Relaxed structures: Pnma YScO3(001) on Fddd Ag2SO4(011)

1 cell of YScO3(001) on 1 of Ag2SO4(011), with [100] along [100]; the film is strained by +2.7% and +1.0% in the plane and −1.3% along its normal. The learned potential PET-MAD placed the film on the substrate, for up to three pairs of terminations. DFT then relaxed up to 6 Å on each side of the interface, with the rest of the substrate held and the rest of the film rigid, and the same atoms of each slab alone.

The interface (20 Ag, 82 O, 10 S, 14 Sc and 14 Y atoms), relaxed in r2SCAN+rVV10:
140
Lattice="5.7743 0 0 0 8.098 0 0 0 50.4" pbc="T T F"
O 3.51 0.457 6.64
O 3.679 4.506 6.638
Ag 1.54 1.268 7.009
Ag 5.655 5.317 7.004
O 5.27 1.856 7.581
O 1.922 5.903 7.588
S 4.416 0.644 7.783
S 2.78 4.694 7.786
O 1.896 3.509 7.942
O 5.301 7.558 7.934
O 3.641 0.815 9.054
O 3.562 4.867 9.053
Ag 5.603 3.493 9.308
Ag 1.594 7.54 9.309
Ag 2.846 2.67 10.306
Ag 4.365 6.719 10.306
O 0.85 1.332 10.6
O 0.593 5.382 10.601
O 4.93 2.666 11.677
O 2.288 6.715 11.677
S 0 1.453 11.814
S 1.444 5.502 11.814
O 4.93 0.24 11.952
O 2.288 4.29 11.952
O 0.844 1.578 13.029
O 0.6 5.627 13.029
Ag 2.887 0.299 13.248
Ag 4.331 4.348 13.248
Ag 1.444 3.473 14.336
Ag 0 7.522 14.336
O 3.487 2.194 14.556
O 3.731 6.243 14.556
O 5.175 3.531 15.632
O 2.043 7.58 15.632
S 4.331 2.318 15.77
S 2.887 6.367 15.77
O 5.175 1.106 15.908
O 2.043 5.155 15.908
O 3.487 2.443 16.984
O 3.731 6.492 16.984
Ag 1.444 1.164 17.204
Ag 0 5.213 17.204
Ag 4.331 0.289 18.291
Ag 2.887 4.338 18.291
O 0.844 3.059 18.511
O 0.6 7.108 18.511
O 2.288 0.347 19.588
O 4.93 4.396 19.588
S 0 3.184 19.725
S 1.444 7.233 19.725
O 4.93 1.971 19.863
O 2.288 6.02 19.863
O 0.862 3.27 20.943
O 0.559 7.348 20.918
Ag 3.169 2.388 21.258
Ag 4.2 6.149 21.305
Ag 0.293 1.271 22.215
Ag 1.075 5.24 22.241
O 2.506 6.903 23.136
O 2.541 1.21 23.159
O 2.771 3.859 23.179
O 4.607 8.017 23.201
O 4.838 5.01 23.395
S 3.207 8.088 23.678
S 3.831 4.255 24.162
Ag 1.02 2.79 24.384
Ag 0.661 6.718 24.643
O 4.425 3.025 24.754
O 3.222 5.092 25.219
O 3.155 8.093 25.156
O 0.084 0.317 26.145
O 0.112 5.144 26.207
O 1.623 2.681 26.503
Y 4.568 6.772 26.933
Sc 1.875 0.649 26.99
Sc 1.886 4.71 27.034
Y 5.189 2.661 27.07
O 2.349 6.725 27.604
O 3.741 1.181 27.977
O 3.725 4.108 28.02
O 0.9 1.151 28.702
O 0.893 4.17 28.721
O 5.22 6.726 29
Y 2.378 2.662 29.506
Sc 4.88 0.659 29.673
Sc 4.876 4.69 29.666
Y 1.626 6.73 29.786
O 4.559 2.667 30.337
O 3.132 0.081 30.675
O 3.139 5.287 30.683
O 0.242 0.091 31.312
O 0.242 5.263 31.311
O 1.676 2.677 31.634
Y 4.517 6.726 32.2
Sc 2.006 0.653 32.325
Sc 2.006 4.701 32.324
Y 5.269 2.677 32.45
O 2.336 6.726 33.015
O 3.769 1.215 33.338
O 3.77 4.139 33.338
O 0.882 1.216 33.983
O 0.882 4.139 33.983
O 5.223 6.726 34.307
Y 2.381 2.677 34.872
Sc 4.893 0.654 34.997
Sc 4.893 4.7 34.997
Y 1.63 6.726 35.122
O 4.564 2.677 35.687
O 3.127 0.091 36.01
O 3.13 5.264 36.01
O 0.242 0.091 36.656
O 0.242 5.263 36.656
O 1.676 2.677 36.978
Y 4.517 6.726 37.544
Sc 2.006 0.653 37.669
Sc 2.006 4.701 37.668
Y 5.269 2.677 37.794
O 2.336 6.726 38.359
O 3.769 1.215 38.683
O 3.77 4.139 38.683
O 0.877 1.261 39.304
O 0.878 4.098 39.303
O 5.234 6.726 39.643
Y 2.393 2.68 40.205
Sc 4.935 0.633 40.325
Sc 4.934 4.719 40.326
Y 1.633 6.721 40.524
O 4.553 2.676 40.996
O 3.113 5.161 41.249
O 3.118 0.178 41.251
O 0.338 0.073 41.948
O 0.332 5.277 41.951
O 1.633 2.676 42.69
Sc 2.237 0.611 42.985
Sc 2.237 4.742 42.991
Y 4.601 6.729 42.956
Y 5.099 2.678 43.064
O 2.368 6.725 43.447
O 4.093 0.86 43.753
O 4.091 4.489 43.758

The strained slab of Pnma YScO3(001) alone (42 O, 14 Sc and 14 Y atoms), relaxed in r2SCAN+rVV10:
70
Lattice="5.7743 0 0 0 8.098 0 0 0 30.72" pbc="T T F"
O 5.733 0.443 6.613
O 5.733 4.928 6.613
O 1.668 2.686 6.914
Y 4.712 6.734 7.289
Sc 1.809 0.704 7.384
Y 5.224 2.686 7.396
Sc 1.809 4.668 7.384
O 2.403 6.735 7.692
O 3.7 1.236 8.394
O 3.701 4.136 8.394
O 0.927 1.135 9.116
O 0.928 4.239 9.116
O 5.262 6.735 9.354
Y 2.409 2.686 9.843
Sc 4.877 0.679 10.029
Sc 4.877 4.693 10.029
Y 1.641 6.735 10.15
O 4.581 2.686 10.704
O 3.158 0.06 11.043
O 3.159 5.311 11.042
O 0.265 0.1 11.673
O 0.265 5.272 11.672
O 1.7 2.686 11.995
Y 4.54 6.735 12.561
Sc 2.03 0.662 12.686
Sc 2.029 4.71 12.685
Y 5.293 2.686 12.811
O 2.359 6.735 13.376
O 3.792 1.224 13.7
O 3.793 4.148 13.7
O 0.905 1.225 14.344
O 0.905 4.147 14.344
O 5.246 6.735 14.668
Y 2.405 2.686 15.233
Sc 4.916 0.663 15.358
Sc 4.917 4.708 15.358
Y 1.653 6.735 15.483
O 4.587 2.686 16.048
O 3.151 0.1 16.371
O 3.153 5.273 16.371
O 0.265 0.1 17.017
O 0.265 5.272 17.017
O 1.7 2.686 17.34
Y 4.54 6.735 17.905
Sc 2.03 0.662 18.03
Sc 2.029 4.71 18.029
Y 5.293 2.686 18.155
O 2.359 6.735 18.72
O 3.792 1.224 19.044
O 3.793 4.148 19.044
O 0.901 1.27 19.665
O 0.901 4.106 19.665
O 5.257 6.735 20.004
Y 2.416 2.688 20.566
Sc 4.959 0.642 20.686
Sc 4.957 4.728 20.687
Y 1.656 6.73 20.885
O 4.576 2.685 21.358
O 3.142 0.187 21.613
O 3.136 5.17 21.61
O 0.361 0.082 22.31
O 0.355 5.286 22.312
O 1.656 2.685 23.052
Sc 2.26 0.619 23.346
Y 4.624 6.737 23.317
Y 5.122 2.687 23.425
Sc 2.26 4.751 23.352
O 2.391 6.734 23.808
O 4.117 0.869 24.114
O 4.114 4.498 24.119
